Relaxed structures: Fm-3m Au(111) on R-3m Tl2O(0001)

13 cells of Au(111) on 9 of Tl2O(0001), with [4-1-3] along [1-210]; the film is strained by +0.5% and +0.5% in the plane and −0.7% along its normal. The learned potential PET-MAD placed the film on the substrate, for up to three pairs of terminations. DFT then relaxed up to 6 Å on each side of the interface, with the rest of the substrate held and the rest of the film rigid, and the same atoms of each slab alone.

The interface (Au65O36Tl72), relaxed in r2SCAN+rVV10:
173
Lattice="10.5375 0 0 -5.2687 9.1257 0 0 0 48" pbc="T T F"
Tl 1.756 1.011 6.849
Tl 5.268 1.011 6.849
Tl 8.781 1.011 6.849
Tl 0 4.053 6.849
Tl 3.512 4.053 6.849
Tl 7.025 4.053 6.849
Tl -1.757 7.095 6.849
Tl 1.756 7.095 6.849
Tl 5.268 7.095 6.849
O 1.75 3.038 8.357
O 5.263 3.038 8.357
O 8.775 3.038 8.357
O -0.006 6.079 8.357
O 3.507 6.079 8.357
O 7.019 6.079 8.357
O -1.762 9.121 8.357
O 1.75 9.121 8.357
O 5.263 9.121 8.357
Tl 0 2.027 9.872
Tl 3.513 2.027 9.872
Tl 7.025 2.027 9.872
Tl -1.756 5.069 9.872
Tl 1.756 5.069 9.872
Tl 5.269 5.069 9.872
Tl -3.513 8.111 9.872
Tl 0 8.111 9.872
Tl 3.512 8.111 9.872
Tl 0 0 13.213
Tl 3.513 0 13.213
Tl 7.025 0 13.213
Tl -1.756 3.042 13.213
Tl 1.756 3.042 13.213
Tl 5.269 3.042 13.213
Tl -3.512 6.084 13.213
Tl 0 6.084 13.213
Tl 3.513 6.084 13.213
O 0 2.028 14.728
O 3.513 2.028 14.728
O 7.025 2.028 14.728
O -1.756 5.07 14.728
O 1.756 5.07 14.728
O 5.269 5.07 14.728
O -3.513 8.112 14.728
O 0 8.112 14.728
O 3.512 8.112 14.728
Tl 1.756 1.014 16.237
Tl 5.269 1.014 16.237
Tl 8.781 1.014 16.237
Tl 0 4.056 16.237
Tl 3.513 4.056 16.237
Tl 7.025 4.056 16.237
Tl -1.756 7.098 16.237
Tl 1.756 7.098 16.237
Tl 5.269 7.098 16.237
Tl 0 0 19.586
Tl 3.513 0 19.586
Tl 7.025 0 19.586
Tl -1.756 3.042 19.586
Tl 1.756 3.042 19.586
Tl 5.269 3.042 19.586
Tl -3.513 6.084 19.586
Tl 0 6.084 19.586
Tl 3.513 6.084 19.586
O 0 2.028 21.095
O 3.513 2.028 21.095
O 7.025 2.028 21.095
O -1.756 5.07 21.095
O 1.756 5.07 21.095
O 5.269 5.07 21.095
O -3.513 8.112 21.095
O 0 8.112 21.095
O 3.512 8.112 21.095
Tl 1.756 1.014 22.61
Tl 5.269 1.014 22.61
Tl 8.781 1.014 22.61
Tl 0 4.056 22.61
Tl 3.513 4.056 22.61
Tl 7.025 4.056 22.61
Tl -1.756 7.098 22.61
Tl 1.756 7.098 22.61
Tl 5.269 7.098 22.61
Tl 7.023 2.011 25.939
Tl -1.734 5.061 25.907
Tl 5.254 5.051 25.904
Tl -3.512 8.129 25.903
Tl 0.022 8.114 25.941
Tl 3.503 8.122 25.939
Tl 0.004 2.041 25.955
Tl 3.505 2.02 25.955
Tl 1.768 5.06 25.959
O 7.036 4.064 27.393
O -1.765 7.095 27.392
O 5.284 7.07 27.386
O 1.722 1.021 27.481
O 5.233 0.999 27.497
O 8.802 1.046 27.493
O 3.513 4.004 27.494
O 0.037 4.075 27.495
O 1.794 7.061 27.503
Tl 5.286 3.048 28.93
Tl 8.772 3.053 28.933
Tl -3.506 6.08 28.862
Tl -0.009 6.087 28.93
Tl 3.542 6.086 28.927
Tl -1.759 9.101 28.929
Tl 5.278 9.104 28.924
Tl 7.032 0.001 28.986
Tl 1.76 3.033 28.983
Au 3.384 2.619 31.646
Au 5.413 0.483 31.663
Au 8.23 1.208 31.672
Au 0.556 1.919 31.65
Au 6.18 3.307 31.678
Au -1.499 3.976 31.674
Au 1.364 4.716 31.652
Au 4.18 5.465 31.682
Au -3.504 6.117 31.684
Au -0.642 6.781 31.676
Au 2.182 7.544 31.675
Au 5.027 8.277 31.684
Au -2.657 8.926 31.676
Au 1.021 0.283 34.024
Au 3.836 1.001 34.024
Au 6.655 1.689 34.029
Au -1.028 2.362 34.027
Au 1.799 3.086 34.025
Au 4.616 3.818 34.02
Au 7.463 4.481 34.015
Au -0.238 5.158 34.019
Au 2.583 5.9 34.029
Au 5.446 6.613 34.017
Au -2.242 7.287 34.013
Au 0.572 7.994 34.028
Au 3.423 8.703 34.033
Au 7.093 0.059 36.352
Au 9.93 0.761 36.352
Au 2.229 1.463 36.352
Au 5.066 2.165 36.352
Au 7.903 2.867 36.352
Au 0.203 3.568 36.352
Au 3.04 4.271 36.352
Au 5.877 4.973 36.352
Au -1.824 5.674 36.352
Au 1.013 6.377 36.352
Au 3.85 7.078 36.352
Au -3.85 7.78 36.352
Au -1.013 8.482 36.352
Au 5.476 0.525 38.703
Au 8.313 1.227 38.703
Au 0.613 1.929 38.703
Au 3.45 2.631 38.703
Au 6.287 3.333 38.703
Au -1.414 4.035 38.703
Au 1.423 4.737 38.703
Au 4.261 5.439 38.703
Au -3.44 6.141 38.703
Au -0.603 6.843 38.703
Au 2.234 7.545 38.703
Au 5.071 8.247 38.703
Au -2.629 8.949 38.703
Au 1.019 0.292 41.109
Au 3.856 0.994 41.109
Au 6.693 1.696 41.109
Au -1.008 2.398 41.109
Au 1.829 3.1 41.109
Au 4.666 3.802 41.109
Au 7.503 4.504 41.109
Au -0.197 5.206 41.109
Au 2.64 5.908 41.109
Au 5.477 6.61 41.109
Au -2.224 7.312 41.109
Au 0.613 8.014 41.109
Au 3.45 8.716 41.109

The strained slab of Fm-3m Au(111) alone (Au65), relaxed in r2SCAN+rVV10:
65
Lattice="10.5375 0 0 -5.2687 9.1257 0 0 0 23.04" pbc="T T F"
Au 5.435 0.548 6.818
Au 8.272 1.248 6.819
Au 0.571 1.951 6.82
Au 3.409 2.653 6.819
Au 6.245 3.354 6.818
Au -1.456 4.057 6.821
Au 1.382 4.758 6.821
Au 4.22 5.46 6.819
Au -3.481 6.163 6.819
Au -0.644 6.865 6.821
Au 2.192 7.566 6.82
Au 5.03 8.268 6.819
Au -2.67 8.972 6.819
Au 0.97 0.303 9.196
Au 3.808 1.006 9.196
Au 6.644 1.709 9.196
Au -1.056 2.41 9.197
Au 1.781 3.111 9.197
Au 4.617 3.814 9.197
Au 7.454 4.517 9.197
Au -0.246 5.219 9.197
Au 2.591 5.921 9.197
Au 5.427 6.622 9.197
Au -2.273 7.324 9.196
Au 0.564 8.027 9.196
Au 3.401 8.729 9.196
Au 7.051 0.052 11.528
Au 9.888 0.754 11.528
Au 2.188 1.456 11.528
Au 5.025 2.158 11.528
Au 7.862 2.86 11.528
Au 0.161 3.562 11.528
Au 2.998 4.264 11.528
Au 5.835 4.966 11.528
Au -1.865 5.668 11.528
Au 0.972 6.37 11.528
Au 3.809 7.072 11.528
Au -3.892 7.774 11.528
Au -1.055 8.476 11.528
Au 5.435 0.518 13.879
Au 8.272 1.22 13.879
Au 0.571 1.922 13.879
Au 3.408 2.624 13.879
Au 6.245 3.326 13.879
Au -1.455 4.028 13.879
Au 1.382 4.73 13.879
Au 4.219 5.432 13.879
Au -3.482 6.134 13.879
Au -0.644 6.836 13.879
Au 2.193 7.538 13.879
Au 5.03 8.24 13.879
Au -2.671 8.942 13.879
Au 0.977 0.285 16.285
Au 3.814 0.987 16.285
Au 6.651 1.689 16.285
Au -1.049 2.391 16.285
Au 1.788 3.093 16.285
Au 4.625 3.795 16.285
Au 7.462 4.497 16.285
Au -0.239 5.199 16.285
Au 2.598 5.901 16.285
Au 5.436 6.603 16.285
Au -2.265 7.305 16.285
Au 0.572 8.007 16.285
Au 3.409 8.709 16.285

The interface (Au65O36Tl72), relaxed in r2SCAN+rVV10:
173
Lattice="10.5375 0 0 -5.2687 9.1257 0 0 0 48" pbc="T T F"
Tl 1.757 1.016 6.78
Tl 5.27 1.016 6.78
Tl 8.782 1.016 6.78
Tl 0.001 4.058 6.78
Tl 3.514 4.058 6.78
Tl 7.026 4.058 6.78
Tl -1.755 7.1 6.78
Tl 1.757 7.1 6.78
Tl 5.27 7.1 6.78
O 3.508 0.001 8.286
O 7.02 0.001 8.286
O 10.533 0.001 8.286
O 1.752 3.043 8.286
O 5.264 3.043 8.286
O 8.777 3.043 8.286
O -0.005 6.085 8.286
O 3.508 6.085 8.286
O 7.02 6.085 8.286
Tl 0.001 2.033 9.803
Tl 3.514 2.033 9.803
Tl 7.026 2.033 9.803
Tl -1.755 5.074 9.803
Tl 1.757 5.074 9.803
Tl 5.27 5.074 9.803
Tl -3.511 8.116 9.803
Tl 0.001 8.116 9.803
Tl 3.514 8.116 9.803
Tl 1.756 1.014 13.236
Tl 5.269 1.014 13.236
Tl 8.781 1.014 13.236
Tl 0 4.056 13.236
Tl 3.513 4.056 13.236
Tl 7.025 4.056 13.236
Tl -1.756 7.098 13.236
Tl 1.756 7.098 13.236
Tl 5.269 7.098 13.236
O 0 0 14.745
O 3.513 0 14.745
O 7.025 0 14.745
O -1.756 3.042 14.745
O 1.756 3.042 14.745
O 5.269 3.042 14.745
O -3.512 6.084 14.745
O 0 6.084 14.745
O 3.513 6.084 14.745
Tl 0 2.028 16.26
Tl 3.513 2.028 16.26
Tl 7.025 2.028 16.26
Tl -1.756 5.07 16.26
Tl 1.756 5.07 16.26
Tl 5.269 5.07 16.26
Tl -3.513 8.112 16.26
Tl 0 8.112 16.26
Tl 3.512 8.112 16.26
Tl 0 0 19.597
Tl 3.513 0 19.597
Tl 7.025 0 19.597
Tl -1.756 3.042 19.597
Tl 1.756 3.042 19.597
Tl 5.269 3.042 19.597
Tl -3.512 6.084 19.597
Tl 0 6.084 19.597
Tl 3.513 6.084 19.597
O 0 2.028 21.112
O 3.513 2.028 21.112
O 7.025 2.028 21.112
O -1.756 5.07 21.112
O 1.756 5.07 21.112
O 5.269 5.07 21.112
O -3.513 8.112 21.112
O 0 8.112 21.112
O 3.512 8.112 21.112
Tl 1.756 1.014 22.621
Tl 5.269 1.014 22.621
Tl 8.781 1.014 22.621
Tl 0 4.056 22.621
Tl 3.513 4.056 22.621
Tl 7.025 4.056 22.621
Tl -1.756 7.098 22.621
Tl 1.756 7.098 22.621
Tl 5.269 7.098 22.621
Tl 0.007 0.012 25.962
Tl 3.534 0 26.013
Tl 7.009 0.01 25.996
Tl 1.751 3.027 26.02
Tl 5.266 3.024 26.01
Tl -1.757 3.054 26.023
Tl -3.487 6.072 25.981
Tl 0.005 6.069 26.027
Tl 3.498 6.057 25.959
O 3.519 8.086 27.416
O -0.042 2.032 27.532
O 1.745 5.017 27.546
O 5.283 5.086 27.453
O -3.513 8.107 27.463
O 3.485 2.016 27.568
O 7.04 2.062 27.554
O -1.72 5.082 27.573
O 0.036 8.072 27.557
Tl 5.269 7.095 28.925
Tl 1.752 0.99 29.002
Tl 8.791 0.982 28.978
Tl 0.007 4.04 29.05
Tl 3.529 4.064 28.997
Tl 7.016 4.062 29.011
Tl -1.761 7.099 29.011
Tl 1.791 7.097 28.979
Tl 5.28 1.01 29.052
Au 0.796 0.923 31.745
Au 3.596 1.618 31.732
Au 6.42 2.349 31.738
Au -1.255 3.058 31.716
Au 1.565 3.75 31.713
Au 4.365 4.434 31.749
Au 7.231 5.115 31.74
Au -0.447 5.864 31.718
Au 5.224 7.237 31.749
Au -2.456 7.921 31.742
Au 0.372 8.69 31.75
Au 8.489 0.285 31.754
Au 2.366 6.598 31.752
Au 4.026 0.004 34.099
Au 6.885 0.716 34.102
Au -0.791 1.421 34.092
Au 2.02 2.136 34.092
Au 4.844 2.818 34.098
Au 7.7 3.499 34.096
Au -0.014 4.228 34.091
Au 2.803 4.951 34.087
Au 5.651 5.608 34.084
Au -2.051 6.296 34.089
Au 0.774 7.041 34.097
Au 3.637 7.745 34.082
Au -4.057 8.417 34.083
Au 2.443 0.492 36.42
Au 5.28 1.194 36.42
Au 8.117 1.896 36.42
Au 0.417 2.598 36.42
Au 3.254 3.3 36.42
Au 6.091 4.002 36.42
Au -1.609 4.704 36.42
Au 1.228 5.405 36.42
Au 4.064 6.107 36.42
Au -3.636 6.809 36.42
Au -0.799 7.511 36.42
Au 2.038 8.213 36.42
Au 4.875 8.915 36.42
Au 8.528 0.256 38.772
Au 0.827 0.958 38.772
Au 3.664 1.66 38.772
Au 6.501 2.362 38.772
Au -1.199 3.064 38.772
Au 1.638 3.766 38.772
Au 4.475 4.468 38.772
Au 7.312 5.17 38.772
Au -0.389 5.872 38.772
Au 2.448 6.574 38.772
Au 5.285 7.276 38.772
Au -2.415 7.978 38.772
Au 0.422 8.68 38.772
Au 4.07 0.023 41.178
Au 6.907 0.725 41.178
Au -0.793 1.427 41.178
Au 2.043 2.129 41.178
Au 4.88 2.831 41.178
Au 7.718 3.533 41.178
Au 0.017 4.235 41.178
Au 2.854 4.937 41.178
Au 5.691 5.639 41.178
Au -2.009 6.341 41.178
Au 0.828 7.043 41.178
Au 3.665 7.745 41.178
Au -4.036 8.447 41.178
